Relaxed structures: Pm-3m NiAl(110) on I4/mmm WSi2(001)

8 cells of NiAl(110) on 9 of WSi2(001), with [1-1-1] along [100]; the film is strained by +3.0% and −2.9% in the plane and −0.2% along its normal. The learned potential PET-MAD placed the film on the substrate, for up to three pairs of terminations. DFT then relaxed up to 6 Å on each side of the interface, with the rest of the substrate held and the rest of the film rigid, and the same atoms of each slab alone.

The interface (48 Al, 48 Ni, 54 Si and 27 W atoms), relaxed in r2SCAN+rVV10:
177
Lattice="-9.6108 0 0 -3.2036 -9.6108 0 0 0 35.84" pbc="T T F"
Si -11.207 -8.011 6.731
Si -8.003 -8.011 6.731
Si -4.8 -8.011 6.731
Si -11.207 -4.807 6.731
Si -8.003 -4.807 6.731
Si -4.8 -4.807 6.731
Si -8.003 -1.604 6.731
Si -4.8 -1.604 6.731
Si -1.596 -1.604 6.731
W -9.608 -6.408 8.008
W -6.405 -6.408 8.008
W -3.201 -6.408 8.008
W -9.608 -3.204 8.008
W -6.405 -3.204 8.008
W -3.201 -3.204 8.008
W -9.608 -0.001 8.008
W -6.405 -0.001 8.008
W -3.201 -0.001 8.008
Si -11.209 -8.011 9.258
Si -8.005 -8.011 9.258
Si -4.802 -8.011 9.258
Si -11.209 -4.807 9.258
Si -8.005 -4.807 9.258
Si -4.802 -4.807 9.258
Si -8.005 -1.603 9.258
Si -4.802 -1.603 9.258
Si -1.598 -1.603 9.258
Si -9.61 -6.408 10.564
Si -6.406 -6.408 10.564
Si -3.202 -6.408 10.564
Si -9.61 -3.204 10.564
Si -6.406 -3.204 10.564
Si -3.202 -3.204 10.564
Si -9.61 -0.001 10.564
Si -6.406 -0.001 10.564
Si -3.202 -0.001 10.564
W -11.213 -8.009 11.854
W -8.009 -8.009 11.854
W -4.805 -8.009 11.854
W -8.009 -4.805 11.854
W -4.805 -4.805 11.854
W -1.602 -4.805 11.854
W -8.009 -1.602 11.854
W -4.805 -1.602 11.854
W -1.602 -1.602 11.854
Si -3.209 -9.609 13.164
Si -9.611 -6.407 13.158
Si -6.401 -6.409 13.164
Si -3.21 -6.405 13.15
Si -9.615 -3.204 13.158
Si -6.403 -3.203 13.158
Si -3.203 -3.203 13.166
Si -6.407 0 13.158
Si -3.197 -0.002 13.151
Si -1.607 -4.821 14.448
Si -4.8 -1.585 14.448
Si -11.213 -8.004 14.464
Si -8.007 -8.014 14.464
Si -4.805 -8.01 14.469
Si -7.998 -4.802 14.457
Si -4.817 -4.816 14.477
Si -8.019 -1.606 14.457
Si -1.589 -1.591 14.478
W -3.221 -6.404 15.723
W -9.609 -3.201 15.747
W -6.408 -3.207 15.746
W -3.203 -3.204 15.741
W -3.186 -0.004 15.725
W -12.812 -9.608 15.783
W -9.625 -9.597 15.761
W -9.595 -6.42 15.761
W -6.409 -6.409 15.782
Si -11.203 -4.847 16.936
Si -4.817 -1.562 16.936
Si -7.945 -8.134 16.985
Si -4.803 -8.006 17.023
Si -11.278 -7.879 16.988
Si -8.029 -4.747 16.953
Si -7.986 -1.661 16.953
Si -4.764 -4.804 17.083
Si -1.636 -1.605 17.086
Ni -11.183 -9.546 18.435
Ni -8.033 -6.47 18.443
Ni -9.669 -4.401 18.647
Ni -6.387 -8.912 18.661
Ni -3.219 -7.086 18.662
Ni -6.344 -1.992 18.652
Al -3.952 -9.461 18.945
Al -5.651 -6.538 18.946
Al -8.857 -9.212 19.033
Al -10.362 -6.788 19.031
Al -2.473 -4.43 19.144
Al -3.927 -1.943 19.147
Al -7.157 -4.234 19.18
Al -8.859 -2.158 19.182
Ni -4.806 -4.297 19.254
Ni -1.597 -2.084 19.262
Ni -4.802 -7.997 20.785
Al -12.018 -8.063 20.909
Al -7.197 -7.931 20.909
Al -8.779 -5.598 20.94
Al -7.234 -0.787 20.94
Ni -11.168 -5.724 21.045
Al -3.959 -5.672 21.016
Al -2.442 -0.707 21.02
Ni -9.607 -7.997 21.065
Ni -6.374 -5.534 21.065
Al -10.392 -3.32 21.084
Ni -3.201 -3.19 21.062
Al -5.62 -3.065 21.082
Ni -9.638 -0.85 21.066
Ni -4.845 -0.659 21.05
Ni -8.005 -3.192 21.189
Ni -11.244 -9.208 22.983
Ni -6.42 -9.176 23.035
Al -4.028 -9.177 22.997
Ni -7.972 -6.786 22.983
Al -5.576 -6.816 22.997
Ni -3.184 -6.817 23.034
Ni -4.764 -4.381 23.02
Al -2.384 -4.423 23.041
Al -4.016 -1.96 23.042
Ni -1.636 -2.002 23.021
Al -8.822 -9.174 23.052
Al -10.394 -6.819 23.051
Ni -9.587 -4.43 23.054
Al -7.178 -4.399 23.076
Al -8.832 -1.984 23.076
Ni -6.424 -1.953 23.053
Al -12.01 -7.997 25.039
Ni -9.607 -7.997 25.047
Al -7.205 -7.997 25.039
Ni -4.802 -7.997 25.047
Ni -11.209 -5.594 25.047
Al -8.807 -5.594 25.039
Ni -6.404 -5.594 25.047
Al -4.001 -5.594 25.039
Al -10.409 -3.191 25.039
Ni -8.005 -3.191 25.047
Al -5.603 -3.191 25.039
Ni -3.2 -3.191 25.047
Ni -9.607 -0.789 25.047
Al -7.205 -0.788 25.039
Ni -4.802 -0.789 25.047
Al -2.4 -0.788 25.039
Ni -11.209 -9.197 27.009
Ni -6.404 -9.197 27.009
Ni -8.005 -6.795 27.009
Ni -3.2 -6.795 27.009
Ni -9.607 -4.392 27.009
Ni -4.802 -4.392 27.009
Ni -6.404 -1.989 27.009
Ni -1.598 -1.989 27.009
Al -8.807 -9.197 27.062
Al -4.002 -9.197 27.062
Al -10.409 -6.795 27.062
Al -5.603 -6.795 27.062
Al -7.205 -4.392 27.062
Al -2.4 -4.392 27.062
Al -8.807 -1.989 27.062
Al -4.002 -1.989 27.062
Ni -9.606 -7.995 28.973
Ni -4.801 -7.995 28.973
Ni -11.208 -5.592 28.973
Ni -6.402 -5.592 28.973
Ni -8.004 -3.189 28.973
Ni -3.199 -3.189 28.973
Ni -9.606 -0.786 28.973
Ni -4.801 -0.786 28.973
Al -12.01 -7.995 29.123
Al -7.204 -7.995 29.123
Al -8.806 -5.593 29.123
Al -4.001 -5.593 29.123
Al -10.408 -3.19 29.123
Al -5.603 -3.19 29.123
Al -7.204 -0.787 29.123
Al -2.399 -0.787 29.123

The strained slab of Pm-3m NiAl(110) alone (48 Al and 48 Ni atoms), relaxed in r2SCAN+rVV10:
96
Lattice="-9.6108 0 0 -3.2036 -9.6108 0 0 0 24" pbc="T T F"
Al -8.803 -9.195 6.88
Al -3.998 -9.195 6.88
Al -10.405 -6.792 6.88
Al -5.599 -6.792 6.88
Al -7.201 -4.389 6.88
Al -2.396 -4.389 6.88
Al -8.803 -1.986 6.88
Al -3.998 -1.986 6.88
Ni -11.206 -9.194 7.083
Ni -6.4 -9.194 7.083
Ni -8.002 -6.792 7.083
Ni -3.197 -6.792 7.083
Ni -9.604 -4.389 7.083
Ni -4.798 -4.389 7.083
Ni -6.4 -1.986 7.083
Ni -1.595 -1.986 7.083
Al -12.007 -7.993 8.985
Ni -9.604 -7.993 8.991
Al -7.201 -7.993 8.985
Ni -4.798 -7.993 8.991
Ni -11.206 -5.591 8.991
Al -8.803 -5.591 8.985
Ni -6.4 -5.591 8.991
Al -3.998 -5.591 8.985
Al -10.405 -3.188 8.985
Ni -8.002 -3.188 8.991
Al -5.599 -3.188 8.985
Ni -3.197 -3.188 8.991
Ni -9.604 -0.785 8.991
Al -7.201 -0.785 8.985
Ni -4.798 -0.785 8.991
Al -2.396 -0.785 8.985
Ni -11.206 -9.195 10.979
Al -8.803 -9.195 10.997
Ni -6.4 -9.195 10.979
Al -3.998 -9.195 10.997
Al -10.405 -6.792 10.997
Ni -8.002 -6.792 10.979
Al -5.599 -6.792 10.997
Ni -3.197 -6.792 10.979
Ni -9.604 -4.389 10.979
Al -7.201 -4.389 10.997
Ni -4.798 -4.389 10.979
Al -2.396 -4.389 10.997
Al -8.803 -1.987 10.997
Ni -6.4 -1.987 10.979
Al -3.998 -1.987 10.997
Ni -1.595 -1.987 10.979
Al -12.007 -7.993 12.999
Ni -9.604 -7.994 13.007
Al -7.202 -7.993 12.999
Ni -4.798 -7.994 13.007
Ni -11.205 -5.591 13.007
Al -8.803 -5.591 12.999
Ni -6.4 -5.591 13.007
Al -3.998 -5.591 12.999
Al -10.405 -3.188 12.999
Ni -8.002 -3.188 13.007
Al -5.6 -3.188 12.999
Ni -3.196 -3.188 13.007
Ni -9.604 -0.786 13.007
Al -7.201 -0.785 12.999
Ni -4.798 -0.786 13.007
Al -2.396 -0.785 12.999
Ni -11.205 -9.194 14.969
Al -8.803 -9.194 15.022
Ni -6.4 -9.194 14.969
Al -3.998 -9.194 15.022
Al -10.405 -6.791 15.022
Ni -8.002 -6.792 14.969
Al -5.6 -6.791 15.022
Ni -3.197 -6.792 14.969
Ni -9.604 -4.389 14.969
Al -7.202 -4.389 15.022
Ni -4.798 -4.389 14.969
Al -2.396 -4.389 15.022
Al -8.803 -1.986 15.022
Ni -6.4 -1.986 14.969
Al -3.998 -1.986 15.022
Ni -1.595 -1.986 14.969
Ni -9.603 -7.991 16.933
Ni -4.797 -7.991 16.933
Ni -11.204 -5.589 16.933
Ni -6.399 -5.589 16.933
Ni -8.001 -3.186 16.933
Ni -3.195 -3.186 16.933
Ni -9.603 -0.783 16.933
Ni -4.797 -0.783 16.933
Al -12.006 -7.992 17.083
Al -7.201 -7.992 17.083
Al -8.803 -5.59 17.083
Al -3.997 -5.59 17.083
Al -10.404 -3.187 17.083
Al -5.599 -3.187 17.083
Al -7.201 -0.784 17.083
Al -2.395 -0.784 17.083
